Relaxed crystal structures

YAg4Cd8 (I4/mmm), relaxed in r2SCAN+rVV10:
{"group": "I4/mmm", "cell": {"a": 9.729, "c": 5.551}, "sites": [["Y", "2a", 0, 0, 0], ["Ag", "8f", 0.25, 0.25, 0.25], ["Cd", "8i", 0.3457, 0, 0], ["Cd", "8j", 0.2882, 0.5, 0]]}

Ag7Cd6 (R-3m), relaxed in r2SCAN+rVV10:
{"group": "R-3m", "cell": {"a": 5.535, "c": 28.102}, "sites": [["Ag", "3a", 0, 0, 0], ["Ag", "18h", 0.1652, 0.8348, 0.7467], ["Cd", "6c", 0, 0, 0.1663], ["Cd", "6c", 0, 0, 0.3443], ["Cd", "6c", 0, 0, 0.4496]]}

AgCd3 (P-6m2), relaxed in r2SCAN+rVV10:
{"group": "P-6m2", "cell": {"a": 3.075, "c": 9.567}, "sites": [["Ag", "1a", 0, 0, 0], ["Cd", "1b", 0, 0, 0.5], ["Cd", "2h", "1/3", "2/3", 0.2387]]}

YCd3 (Cmcm), relaxed in r2SCAN+rVV10:
{"group": "Cmcm", "cell": {"a": 6.982, "b": 10.877, "c": 4.822}, "sites": [["Y", "4c", 0, 0.1398, 0.25], ["Cd", "4c", 0, 0.6727, 0.25], ["Cd", "8g", 0.2157, 0.4081, 0.25]]}

YCd3 (Cmcm), relaxed in PBEsol:
{"group": "Cmcm", "cell": {"a": 6.944, "b": 10.806, "c": 4.793}, "sites": [["Y", "4c", 0, 0.1396, 0.25], ["Cd", "4c", 0, 0.6736, 0.25], ["Cd", "8g", 0.2165, 0.4085, 0.25]]}

YAgCd2 (Cmcm), relaxed in r2SCAN+rVV10:
{"group": "Cmcm", "cell": {"a": 6.173, "b": 12.017, "c": 4.755}, "sites": [["Y", "4c", 0, 0.1981, 0.25], ["Ag", "4c", 0, 0.6399, 0.25], ["Cd", "8g", 0.2557, 0.4304, 0.25]]}

Y13Cd2 (P-1), relaxed in r2SCAN+rVV10:
{"group": "P-1", "cell": {"a": 6.765, "b": 8.588, "c": 8.94, "alpha": 66.16, "beta": 78.72, "gamma": 82.72}, "sites": [["Y", "1a", 0, 0, 0], ["Y", "2i", 0.1156, 0.4828, 0.735], ["Y", "2i", 0.1999, 0.2276, 0.1484], ["Y", "2i", 0.2477, 0.9469, 0.5759], ["Y", "2i", 0.3132, 0.6599, 0.967], ["Y", "2i", 0.3666, 0.4099, 0.391], ["Y", "2i", 0.494, 0.1457, 0.7899], ["Cd", "2i", 0.0623, 0.7689, 0.3783]]}

Y2Cd (I4/mmm), relaxed in r2SCAN+rVV10:
{"group": "I4/mmm", "cell": {"a": 3.667, "c": 12.64}, "sites": [["Y", "4e", 0, 0, 0.3483], ["Cd", "2a", 0, 0, 0]]}

Ag5Cd3 (Cmmm), relaxed in r2SCAN+rVV10:
{"group": "Cmmm", "cell": {"a": 8.191, "b": 8.373, "c": 4.19}, "sites": [["Ag", "2a", 0, 0, 0], ["Ag", "4e", 0.25, 0.25, 0], ["Ag", "4h", 0.2525, 0, 0.5], ["Cd", "2b", 0.5, 0, 0], ["Cd", "4j", 0, 0.2416, 0.5]]}

Y2Ag3Cd3 (R3m), relaxed in r2SCAN+rVV10:
{"group": "R3m", "cell": {"a": 4.909, "c": 24.043}, "sites": [["Y", "3a", 0, 0, 0], ["Y", "3a", 0, 0, 0.4948], ["Ag", "3a", 0, 0, 0.1238], ["Ag", "3a", 0, 0, 0.3709], ["Ag", "3a", 0, 0, 0.8732], ["Cd", "3a", 0, 0, 0.2463], ["Cd", "3a", 0, 0, 0.6217], ["Cd", "3a", 0, 0, 0.7484]]}

Ag3Cd (I4/mmm), relaxed in r2SCAN+rVV10:
{"group": "I4/mmm", "cell": {"a": 4.137, "c": 8.207}, "sites": [["Ag", "2a", 0, 0, 0], ["Ag", "4d", 0, 0.5, 0.25], ["Cd", "2b", 0, 0, 0.5]]}

Ag4Cd (I4/m), relaxed in r2SCAN+rVV10:
{"group": "I4/m", "cell": {"a": 6.486, "c": 4.145}, "sites": [["Ag", "8h", 0.1987, 0.4005, 0], ["Cd", "2a", 0, 0, 0]]}
